Relaxed structures: R3m Sb2TeSe2(0001) on I4/mmm Bi2O2Te(112)

8 cells of Sb2TeSe2(0001) on 3 of Bi2O2Te(112), with [10-10] along [11-1]; the film is strained by +2.6% and −2.5% in the plane and +0.3% along its normal. The learned potential PET-MAD placed the film on the substrate, for up to three pairs of terminations. DFT then relaxed up to 6 Å on each side of the interface, with the rest of the substrate held and the rest of the film rigid, and the same atoms of each slab alone.

The interface (54 Bi, 54 O, 48 Sb, 48 Se and 51 Te atoms), relaxed in r2SCAN+rVV10:
255
Lattice="0 6.9438 0 -16.8843 0 0 0 0 64.8" pbc="T T F"
Bi -14.071 0.49 6.856
Bi -8.443 0.49 6.856
Bi -2.815 0.49 6.856
Te -11.262 2.127 7.113
Te -5.634 2.127 7.113
Te -0.006 2.127 7.113
O -15.401 5.734 7.291
O -12.743 5.734 7.29
O -9.773 5.734 7.291
O -7.115 5.734 7.29
O -4.145 5.734 7.291
O -1.487 5.734 7.29
Bi -14.073 4.105 7.988
Bi -8.445 4.105 7.988
Bi -2.817 4.105 7.988
Bi -11.258 6.269 8.82
Bi -5.63 6.269 8.82
Bi -0.002 6.269 8.82
Te -14.072 1.046 9.742
Te -8.444 1.046 9.742
Te -2.816 1.046 9.742
O -15.459 4.499 9.755
O -12.686 4.499 9.753
O -9.83 4.499 9.755
O -7.058 4.499 9.753
O -4.202 4.499 9.755
O -1.43 4.499 9.753
Bi -11.257 2.866 10.481
Bi -5.629 2.866 10.481
Bi -0.001 2.866 10.481
Bi -14.07 5.064 11.527
Bi -8.442 5.064 11.527
Bi -2.814 5.064 11.527
O -15.477 3.371 12.315
O -12.663 3.371 12.315
O -9.849 3.371 12.315
O -7.035 3.371 12.315
O -4.221 3.371 12.315
O -1.407 3.371 12.315
Te -11.256 6.842 12.315
Te -5.628 6.842 12.315
Te 0 6.842 12.315
Bi -14.07 1.677 13.103
Bi -8.442 1.677 13.103
Bi -2.814 1.677 13.103
Bi -11.256 3.924 14.099
Bi -5.628 3.924 14.099
Bi 0 3.924 14.099
O -15.477 2.23 14.888
O -12.663 2.23 14.888
O -9.849 2.23 14.888
O -7.035 2.23 14.888
O -4.221 2.23 14.888
O -1.407 2.23 14.888
Te -14.07 5.702 14.888
Te -8.442 5.702 14.888
Te -2.814 5.702 14.888
Bi -11.256 0.536 15.676
Bi -5.628 0.536 15.676
Bi 0 0.536 15.676
Bi -14.07 2.784 16.672
Bi -8.442 2.784 16.672
Bi -2.814 2.784 16.672
O -15.477 1.09 17.46
O -12.663 1.09 17.46
O -9.849 1.09 17.46
O -7.035 1.09 17.46
O -4.221 1.09 17.46
O -1.407 1.09 17.46
Te -11.256 4.562 17.46
Te -5.628 4.562 17.46
Te 0 4.562 17.46
Bi -14.07 6.34 18.248
Bi -8.442 6.34 18.248
Bi -2.814 6.34 18.248
Bi -11.256 1.643 19.245
Bi -5.628 1.643 19.245
Bi 0 1.643 19.245
Te -14.07 3.421 20.033
Te -8.442 3.421 20.033
Te -2.814 3.421 20.033
O -15.477 6.893 20.033
O -12.663 6.893 20.033
O -9.849 6.893 20.033
O -7.035 6.893 20.033
O -4.221 6.893 20.033
O -1.407 6.893 20.033
Bi -11.256 5.199 20.821
Bi -5.628 5.199 20.821
Bi 0 5.199 20.821
Bi -14.07 0.503 21.817
Bi -8.442 0.503 21.817
Bi -2.814 0.503 21.817
Te -11.256 2.281 22.605
Te -5.628 2.281 22.605
Te 0 2.281 22.605
O -15.477 5.753 22.605
O -12.663 5.753 22.605
O -9.849 5.753 22.605
O -7.035 5.753 22.605
O -4.221 5.753 22.605
O -1.407 5.753 22.605
Bi -14.063 4.099 23.383
Bi -8.448 4.098 23.383
Bi -2.813 4.094 23.378
Bi -5.628 6.285 24.446
Bi 0.001 6.285 24.447
Bi -11.255 6.286 24.457
Te -14.08 1.113 25.135
Te -8.428 1.115 25.143
Te -2.816 1.132 25.196
O -15.459 4.63 25.186
O -12.693 4.639 25.182
O -9.817 4.64 25.18
O -7.05 4.628 25.184
O -4.2 4.631 25.171
O -1.428 4.633 25.171
Bi -11.252 2.871 26.087
Bi -5.609 2.896 26.07
Bi -0.02 2.893 26.071
Bi -14.074 5.007 26.944
Bi -8.435 5.01 26.943
Bi -2.814 5.047 26.94
O -15.411 3.377 27.632
O -12.756 3.365 27.619
O -9.75 3.367 27.617
O -7.097 3.381 27.635
O -4.145 3.41 27.629
O -1.485 3.409 27.627
Te -5.587 0.017 27.833
Te -0.044 0.025 27.825
Te -11.25 0.059 27.768
Bi -14.106 1.668 28.06
Bi -8.399 1.674 28.069
Bi -2.817 1.738 28.144
Te -2.9 5.79 31.037
Te -5.035 2.342 31.066
Te -0.771 2.341 31.08
Te -15.502 5.797 31.096
Te -7.19 5.797 31.082
Te -13.426 2.37 31.213
Te -9.273 2.364 31.198
Te -11.355 5.801 31.171
Sb -5.01 4.696 32.826
Sb -0.802 4.701 32.835
Sb -15.589 1.214 32.887
Sb -7.106 1.219 32.876
Sb -2.908 1.238 32.856
Sb -9.228 4.741 32.941
Sb -11.345 1.19 32.968
Sb -13.466 4.745 32.957
Se -13.471 0.129 34.733
Se -9.22 0.126 34.728
Se -5.002 0.115 34.709
Se -0.81 0.115 34.708
Se -15.599 3.579 34.741
Se -7.096 3.58 34.726
Se -2.908 3.583 34.654
Se -11.344 3.577 34.805
Sb -13.458 2.517 36.563
Sb -9.237 2.517 36.563
Sb -5.016 2.517 36.563
Sb -0.795 2.517 36.563
Sb -15.569 5.989 36.563
Sb -11.348 5.989 36.563
Sb -7.126 5.989 36.563
Sb -2.905 5.989 36.563
Se -15.568 1.371 38.069
Se -11.347 1.371 38.069
Se -7.126 1.371 38.069
Se -2.905 1.371 38.069
Se -13.458 4.843 38.069
Se -9.237 4.843 38.069
Se -5.016 4.843 38.069
Se -0.794 4.843 38.069
Te -13.457 0.118 41.081
Te -9.236 0.118 41.081
Te -5.014 0.118 41.081
Te -0.793 0.118 41.081
Te -15.567 3.59 41.081
Te -11.346 3.59 41.081
Te -7.125 3.59 41.081
Te -2.904 3.59 41.081
Sb -13.457 2.465 42.849
Sb -9.236 2.465 42.849
Sb -5.015 2.465 42.849
Sb -0.794 2.465 42.849
Sb -15.568 5.937 42.849
Sb -11.347 5.937 42.849
Sb -7.126 5.937 42.849
Sb -2.905 5.937 42.849
Se -15.568 1.324 44.7
Se -11.347 1.324 44.7
Se -7.125 1.324 44.7
Se -2.904 1.324 44.7
Se -13.457 4.796 44.7
Se -9.236 4.796 44.7
Se -5.015 4.796 44.7
Se -0.794 4.796 44.7
Sb -13.458 0.203 46.511
Sb -9.237 0.203 46.511
Sb -5.016 0.203 46.511
Sb -0.795 0.203 46.511
Sb -15.569 3.675 46.511
Sb -11.348 3.675 46.511
Sb -7.126 3.675 46.511
Sb -2.905 3.675 46.511
Se -13.458 2.529 48.016
Se -9.237 2.529 48.016
Se -5.016 2.529 48.016
Se -0.794 2.529 48.016
Se -15.568 6.001 48.016
Se -11.347 6.001 48.016
Se -7.126 6.001 48.016
Se -2.905 6.001 48.016
Te -15.567 1.275 51.028
Te -11.346 1.275 51.028
Te -7.125 1.275 51.028
Te -2.904 1.275 51.028
Te -13.457 4.747 51.028
Te -9.236 4.747 51.028
Te -5.014 4.747 51.028
Te -0.793 4.747 51.028
Sb -13.457 0.15 52.797
Sb -9.236 0.15 52.797
Sb -5.015 0.15 52.797
Sb -0.794 0.15 52.797
Sb -15.568 3.622 52.797
Sb -11.347 3.622 52.797
Sb -7.126 3.622 52.797
Sb -2.905 3.622 52.797
Se -13.451 2.525 54.643
Se -9.229 2.525 54.643
Se -5.008 2.525 54.643
Se -0.787 2.525 54.643
Se -15.561 5.997 54.643
Se -11.34 5.997 54.643
Se -7.119 5.997 54.643
Se -2.898 5.997 54.643
Sb -15.566 1.428 56.475
Sb -11.345 1.428 56.475
Sb -7.124 1.428 56.475
Sb -2.903 1.428 56.475
Sb -13.456 4.9 56.475
Sb -9.235 4.9 56.475
Sb -5.013 4.9 56.475
Sb -0.792 4.9 56.475
Se -13.451 0.288 57.971
Se -9.229 0.288 57.971
Se -5.008 0.288 57.971
Se -0.787 0.288 57.971
Se -15.561 3.76 57.971
Se -11.34 3.76 57.971
Se -7.119 3.76 57.971
Se -2.898 3.76 57.971

The strained slab of R3m Sb2TeSe2(0001) alone (48 Sb, 48 Se and 24 Te atoms), relaxed in r2SCAN+rVV10:
120
Lattice="0 6.9438 0 -16.8843 0 0 0 0 40.32" pbc="T T F"
Te -13.459 2.316 6.738
Te -9.239 2.315 6.738
Te -5.016 2.316 6.738
Te -0.796 2.316 6.738
Te -15.568 5.789 6.737
Te -11.349 5.788 6.738
Te -7.129 5.789 6.738
Te -2.906 5.785 6.738
Sb -15.57 1.21 8.503
Sb -11.35 1.21 8.503
Sb -7.128 1.211 8.503
Sb -2.906 1.208 8.502
Sb -13.46 4.681 8.502
Sb -9.239 4.681 8.502
Sb -5.019 4.682 8.502
Sb -0.795 4.683 8.502
Se -13.46 0.098 10.335
Se -9.238 0.098 10.335
Se -5.017 0.098 10.335
Se -0.796 0.098 10.335
Se -15.569 3.57 10.335
Se -11.349 3.57 10.335
Se -7.128 3.57 10.335
Se -2.906 3.57 10.334
Sb -13.46 2.494 12.17
Sb -9.239 2.494 12.17
Sb -5.018 2.494 12.17
Sb -0.797 2.494 12.17
Sb -15.571 5.966 12.17
Sb -11.35 5.966 12.17
Sb -7.129 5.966 12.17
Sb -2.908 5.966 12.17
Se -15.57 1.348 13.675
Se -11.349 1.348 13.675
Se -7.128 1.348 13.675
Se -2.907 1.348 13.675
Se -13.46 4.82 13.675
Se -9.239 4.82 13.675
Se -5.018 4.82 13.675
Se -0.797 4.82 13.675
Te -13.459 0.095 16.687
Te -9.238 0.095 16.687
Te -5.017 0.095 16.687
Te -0.796 0.095 16.687
Te -15.569 3.567 16.687
Te -11.348 3.567 16.687
Te -7.127 3.567 16.687
Te -2.906 3.567 16.687
Sb -13.46 2.442 18.456
Sb -9.239 2.442 18.456
Sb -5.017 2.442 18.456
Sb -0.796 2.442 18.456
Sb -15.57 5.914 18.456
Sb -11.349 5.914 18.456
Sb -7.128 5.914 18.456
Sb -2.907 5.914 18.456
Se -15.57 1.301 20.307
Se -11.349 1.301 20.307
Se -7.128 1.301 20.307
Se -2.906 1.301 20.307
Se -13.459 4.773 20.307
Se -9.238 4.773 20.307
Se -5.017 4.773 20.307
Se -0.796 4.773 20.307
Sb -13.46 0.18 22.117
Sb -9.239 0.18 22.117
Sb -5.018 0.18 22.117
Sb -0.797 0.18 22.117
Sb -15.571 3.652 22.117
Sb -11.35 3.652 22.117
Sb -7.129 3.652 22.117
Sb -2.908 3.652 22.117
Se -13.46 2.506 23.623
Se -9.239 2.506 23.623
Se -5.018 2.506 23.623
Se -0.797 2.506 23.623
Se -15.57 5.978 23.623
Se -11.349 5.978 23.623
Se -7.128 5.978 23.623
Se -2.907 5.978 23.623
Te -15.569 1.252 26.635
Te -11.348 1.252 26.635
Te -7.127 1.252 26.635
Te -2.906 1.252 26.635
Te -13.459 4.724 26.635
Te -9.238 4.724 26.635
Te -5.017 4.724 26.635
Te -0.796 4.724 26.635
Sb -13.46 0.127 28.404
Sb -9.239 0.127 28.404
Sb -5.017 0.127 28.404
Sb -0.796 0.127 28.404
Sb -15.57 3.599 28.404
Sb -11.349 3.599 28.404
Sb -7.128 3.599 28.404
Sb -2.907 3.599 28.404
Se -13.453 2.502 30.25
Se -9.232 2.502 30.25
Se -5.011 2.502 30.25
Se -0.79 2.502 30.25
Se -15.563 5.974 30.25
Se -11.342 5.974 30.25
Se -7.121 5.974 30.25
Se -2.9 5.974 30.25
Sb -15.568 1.405 32.082
Sb -11.347 1.405 32.082
Sb -7.126 1.405 32.082
Sb -2.905 1.405 32.082
Sb -13.458 4.877 32.082
Sb -9.237 4.877 32.082
Sb -5.016 4.877 32.082
Sb -0.795 4.877 32.082
Se -13.453 0.265 33.577
Se -9.232 0.265 33.577
Se -5.011 0.265 33.577
Se -0.789 0.265 33.577
Se -15.563 3.737 33.577
Se -11.342 3.737 33.577
Se -7.121 3.737 33.577
Se -2.9 3.737 33.577
